Relaxed structures: NaBa2Ta3O9

One point defect at a time was put into NaBa2Ta3O9: O vacancy (5-fold site); Ba vacancy; Ta vacancy (site 1 of 2). The perfect cell has 30 atoms. Its lattice was held, and the atoms relaxed.

NaBa2Ta3O9 (P-3m1), relaxed in r2SCAN:
{"group": "P-3m1", "cell": {"a": 5.723, "c": 7.011}, "sites": [["Ba", "2d", "1/3", "2/3", 0.3281], ["Na", "1a", 0, 0, 0], ["O", "3e", 0, 0.5, 0], ["O", "6i", 0.167, 0.3341, 0.6663], ["Ta", "1b", 0, 0, 0.5], ["Ta", "2d", "1/3", "2/3", 0.8365]]}

NaBa2Ta3O9 (P-3m1), relaxed in PBEsol:
{"group": "P-3m1", "cell": {"a": 5.702, "c": 6.985}, "sites": [["Ba", "2d", "1/3", "2/3", 0.3281], ["Na", "1a", 0, 0, 0], ["O", "3e", 0, 0.5, 0], ["O", "6i", 0.1672, 0.3344, 0.6659], ["Ta", "1b", 0, 0, 0.5], ["Ta", "2d", "1/3", "2/3", 0.836]]}

A neutral O vacancy (5-fold site) in NaBa2Ta3O9 (P-3m1), 30-atom cell, relaxed in r2SCAN:
29
Lattice="5.7229 0 0 -2.8614 4.9562 0 0 0 14.0219" pbc="T T T"
Na 5.713 0.006 0.001
Ta 2.854 1.656 1.143
O 4.299 0.822 2.312
Ba -0.007 3.308 2.308
O 1.436 0.821 2.361
O 2.868 3.302 2.361
Ta 5.71 0.007 3.506
O 0 1.647 4.678
Ba 2.862 1.652 4.698
O 1.436 4.133 4.678
Ta 0.007 3.3 5.889
O -1.433 2.498 6.992
O 1.438 2.474 7.009
Na -2.841 4.944 7.041
O -0.018 4.948 6.992
Ta 2.866 1.649 8.159
O 1.441 0.824 9.346
O 4.302 0.821 9.332
Ba 0.005 3.301 9.32
O 2.868 3.296 9.346
Ta -2.86 4.955 10.513
O -0.003 1.657 11.68
Ba 2.86 1.653 11.721
O -1.428 4.129 11.679
O 1.425 4.131 11.68
Ta -0.004 3.306 12.877
O 2.848 0.007 14.02
O 1.424 2.482 14.02
O 4.28 2.486 14.02

A neutral O vacancy (5-fold site) in NaBa2Ta3O9 (P-3m1), 30-atom cell, relaxed in PBEsol:
29
Lattice="5.7021 0 0 -2.8511 4.9382 0 0 0 13.97" pbc="T T T"
O 2.841 0.005 0.001
O 1.422 2.471 -0.001
O 4.267 2.475 0.001
Ta 2.845 1.65 1.144
O 4.288 0.817 2.312
Ba -0.003 3.294 2.296
O 1.436 0.816 2.36
O 2.863 3.286 2.36
Ta 5.691 0.007 3.494
O -0.002 1.645 4.66
Ba 2.851 1.646 4.681
O 1.426 4.118 4.66
Ta 0.006 3.289 5.864
O -1.434 2.493 6.965
O 1.426 2.469 6.983
Na -2.819 4.919 6.988
O -0.025 4.934 6.965
Ta 2.854 1.644 8.132
O 1.436 0.824 9.316
O 4.282 0.82 9.3
Ba 0.003 3.291 9.286
O 2.856 3.283 9.316
Ta 0 0 10.473
O -0.004 1.653 11.634
O -1.423 4.114 11.636
O 1.417 4.115 11.634
Ba 2.849 1.647 11.679
Ta -0.004 3.294 12.827
Na 5.694 0.005 13.963

A neutral Ba vacancy in NaBa2Ta3O9 (P-3m1), 30-atom cell, relaxed in r2SCAN:
29
Lattice="5.7229 0 0 -2.8614 4.9562 0 0 0 14.0219" pbc="T T T"
Na 0 0 0.248
Ta 2.861 1.652 1.227
O 1.431 0.826 2.331
O 4.292 0.826 2.331
O 2.861 3.304 2.331
Ta 0 0 3.419
Ba 2.861 1.652 4.613
O 0 1.629 4.706
O -1.45 4.141 4.706
O 1.45 4.141 4.706
Ta 0 3.304 5.758
Na 0 0 6.794
O 2.861 0.005 7.006
O 1.435 2.476 7.006
O 4.288 2.476 7.006
Ta 2.861 1.652 8.12
Ba 0 3.304 9.314
O 1.438 0.83 9.362
O 4.285 0.83 9.362
O 2.861 3.296 9.362
Ta 0 0 10.55
O 0 1.659 11.679
Ba 2.861 1.652 11.746
O -1.425 4.127 11.679
O 1.425 4.127 11.679
Ta 0 3.304 13.015
O 2.861 0.021 13.998
O 1.449 2.467 13.998
O 4.274 2.467 13.998

A neutral Ba vacancy in NaBa2Ta3O9 (P-3m1), 30-atom cell, relaxed in PBEsol:
29
Lattice="5.7021 0 0 -2.8511 4.9382 0 0 0 13.97" pbc="T T T"
Na 0 0 0.241
Ta 2.851 1.646 1.218
O 1.429 0.825 2.328
O 4.274 0.825 2.328
O 2.851 3.289 2.328
Ta 0 0 3.416
Ba 2.851 1.646 4.593
O 0 1.622 4.688
O -1.446 4.127 4.688
O 1.446 4.127 4.688
Ta 0 3.292 5.746
Na 0 0 6.779
O 2.851 0.002 6.982
O 1.427 2.468 6.982
O 4.275 2.468 6.982
Ta 2.851 1.646 8.096
O 1.433 0.828 9.328
O 4.269 0.828 9.328
Ba 0 3.292 9.28
O 2.851 3.283 9.328
Ta 0 0 10.505
O 0 1.658 11.632
O -1.415 4.109 11.632
O 1.415 4.109 11.632
Ba 2.851 1.646 11.705
Ta 0 3.292 12.949
O 2.851 0.026 13.941
O 1.448 2.456 13.941
O 4.254 2.456 13.941

A neutral Ta vacancy (site 1 of 2) in NaBa2Ta3O9 (P-3m1), 30-atom cell, relaxed in r2SCAN:
{"group": "P-3m1", "cell": {"a": 5.723, "c": 14.022}, "sites": [["Ba", "2d", "1/3", "2/3", 0.4153], ["Ba", "2d", "1/3", "2/3", 0.9279], ["Na", "2c", 0, 0, 0.2019], ["O", "6i", 0.0038, 0.5019, 0.7394], ["O", "6i", 0.1681, 0.3363, 0.5778], ["O", "6i", 0.1748, 0.3496, 0.0956], ["Ta", "1b", 0, 0, 0.5], ["Ta", "2d", "1/3", "2/3", 0.1666], ["Ta", "2d", "1/3", "2/3", 0.6703]]}

A neutral Ta vacancy (site 1 of 2) in NaBa2Ta3O9 (P-3m1), 30-atom cell, relaxed in PBEsol:
{"group": "P-3m1", "cell": {"a": 5.702, "c": 13.97}, "sites": [["Ba", "2d", "1/3", "2/3", 0.4152], ["Ba", "2d", "1/3", "2/3", 0.9285], ["Na", "2c", 0, 0, 0.202], ["O", "6i", 0.0021, 0.501, 0.7396], ["O", "6i", 0.1686, 0.3372, 0.5777], ["O", "6i", 0.1742, 0.3484, 0.0941], ["Ta", "1b", 0, 0, 0.5], ["Ta", "2d", "1/3", "2/3", 0.1659], ["Ta", "2d", "1/3", "2/3", 0.6703]]}
